Relaxed structures: Im-3m Nb(110) on Fm-3m LaSe(100)

12 cells of Nb(110) on 5 of LaSe(100), with [001] along [01-3]; the film is strained by +3.2% and −2.7% in the plane and −0.8% along its normal. The learned potential PET-MAD placed the film on the substrate, for up to three pairs of terminations. DFT then relaxed up to 6 Å on each side of the interface, with the rest of the substrate held and the rest of the film rigid, and the same atoms of each slab alone.

The interface (La20Nb60Se20), relaxed in r2SCAN+rVV10:
100
Lattice="4.3016 8.6033 0 -8.6033 4.3016 0 0 0 34.56" pbc="T T F"
Se -0.001 0.008 6.722
Se -4.303 4.31 6.722
Se -0.001 4.31 6.722
Se -4.303 8.611 6.722
Se -0.001 8.611 6.722
La -2.153 2.159 7.015
La -6.455 6.461 7.015
La -2.153 6.461 7.015
La 2.149 6.461 7.015
La -2.153 10.762 7.015
La -0.001 0.003 9.872
Se -2.152 2.154 9.916
La -4.303 4.304 9.872
La -0.001 4.304 9.872
Se -6.454 6.455 9.916
Se -2.152 6.455 9.916
Se 2.15 6.455 9.916
La -4.303 8.606 9.872
La -0.001 8.606 9.872
Se -2.152 10.757 9.916
La -2.137 2.142 12.895
Se -8.583 4.301 12.895
La -2.159 6.461 12.895
Se -4.317 8.604 12.894
Se 0.002 8.604 12.868
Se -4.309 4.293 12.989
Se 0.012 4.31 12.989
La -6.45 6.453 12.999
La 2.162 6.464 12.999
La -2.157 10.743 12.999
Se -2.11 2.062 15.815
Se -2.18 6.539 15.814
La -4.31 8.644 15.934
La 0.006 8.602 15.872
La -4.282 12.862 15.935
La -4.176 4.27 16.133
La -0.114 4.332 16.134
Se -6.447 6.451 16.118
Se 2.088 6.449 16.323
Se -2.076 10.755 16.326
Nb -2.126 1.699 18.5
Nb -2.158 6.904 18.499
Nb 0.772 1.929 18.696
Nb -6.538 3.741 18.727
Nb 2.255 4.863 18.725
Nb -5.055 6.674 18.696
Nb 0.652 7.335 18.713
Nb -0.634 9.872 18.714
Nb 3.476 7.689 18.754
Nb -3.458 9.519 18.751
Nb -3.621 4.186 18.945
Nb -0.662 4.418 18.946
Nb -0.018 0.556 20.988
Nb -4.305 2.676 21.002
Nb -1.428 3.034 21.017
Nb 1.486 3.396 21.001
Nb -5.767 5.212 21.001
Nb -2.854 5.573 21.016
Nb 0.022 5.93 21.002
Nb 2.893 6.271 20.965
Nb -4.263 8.051 20.988
Nb -1.421 8.415 20.959
Nb 1.441 8.796 20.959
Nb -2.873 10.938 20.965
Nb -2.14 1.616 23.27
Nb 0.728 1.974 23.27
Nb -6.441 3.767 23.27
Nb -3.574 4.125 23.27
Nb -0.706 4.484 23.27
Nb 2.162 4.842 23.27
Nb -5.008 6.635 23.27
Nb -2.14 6.993 23.27
Nb 0.728 7.352 23.27
Nb 3.596 7.71 23.27
Nb -3.574 9.502 23.27
Nb -0.706 9.861 23.27
Nb 0.01 0.539 25.596
Nb -4.292 2.69 25.596
Nb -1.424 3.049 25.596
Nb 1.444 3.407 25.596
Nb -5.726 5.199 25.596
Nb -2.858 5.558 25.596
Nb 0.01 5.916 25.596
Nb 2.877 6.275 25.596
Nb -4.292 8.067 25.596
Nb -1.424 8.426 25.596
Nb 1.444 8.784 25.596
Nb -2.858 10.935 25.596
Nb -2.141 1.612 27.808
Nb 0.727 1.971 27.808
Nb -6.442 3.763 27.808
Nb -3.575 4.122 27.808
Nb -0.707 4.48 27.808
Nb 2.161 4.839 27.808
Nb -5.008 6.631 27.808
Nb -2.141 6.989 27.808
Nb 0.727 7.348 27.808
Nb 3.595 7.706 27.808
Nb -3.575 9.499 27.808
Nb -0.707 9.857 27.808

The strained slab of Im-3m Nb(110) alone (Nb60), relaxed in r2SCAN+rVV10:
60
Lattice="4.3016 8.6033 0 -8.6033 4.3016 0 0 0 22.4" pbc="T T F"
Nb -2.138 1.609 6.662
Nb 0.732 1.965 6.663
Nb -6.442 3.761 6.663
Nb -3.568 4.117 6.66
Nb -0.704 4.476 6.658
Nb 2.166 4.834 6.663
Nb -5.004 6.629 6.664
Nb -2.134 6.983 6.662
Nb 0.73 7.343 6.662
Nb 3.601 7.701 6.663
Nb -3.571 9.494 6.663
Nb -0.699 9.851 6.663
Nb 0.016 0.538 8.879
Nb -4.285 2.689 8.879
Nb -1.419 3.047 8.878
Nb 1.449 3.407 8.879
Nb -5.72 5.199 8.878
Nb -2.85 5.557 8.877
Nb 0.013 5.914 8.88
Nb 2.883 6.273 8.879
Nb -4.286 8.066 8.88
Nb -1.417 8.423 8.879
Nb 1.449 8.783 8.879
Nb -2.852 10.934 8.879
Nb -2.133 1.619 11.204
Nb 0.735 1.977 11.204
Nb -6.434 3.769 11.204
Nb -3.567 4.128 11.204
Nb -0.699 4.486 11.204
Nb 2.169 4.845 11.204
Nb -5.001 6.637 11.204
Nb -2.133 6.995 11.204
Nb 0.735 7.354 11.204
Nb 3.603 7.712 11.204
Nb -3.567 9.505 11.204
Nb -0.699 9.863 11.204
Nb 0.017 0.542 13.53
Nb -4.285 2.693 13.53
Nb -1.417 3.051 13.53
Nb 1.451 3.409 13.53
Nb -5.719 5.202 13.53
Nb -2.851 5.56 13.53
Nb 0.017 5.919 13.53
Nb 2.885 6.277 13.53
Nb -4.285 8.07 13.53
Nb -1.417 8.428 13.53
Nb 1.451 8.787 13.53
Nb -2.851 10.937 13.53
Nb -2.134 1.615 15.742
Nb 0.734 1.973 15.742
Nb -6.435 3.766 15.742
Nb -3.568 4.124 15.742
Nb -0.7 4.482 15.742
Nb 2.168 4.841 15.742
Nb -5.001 6.633 15.742
Nb -2.134 6.992 15.742
Nb 0.734 7.35 15.742
Nb 3.602 7.709 15.742
Nb -3.567 9.501 15.742
Nb -0.7 9.86 15.742
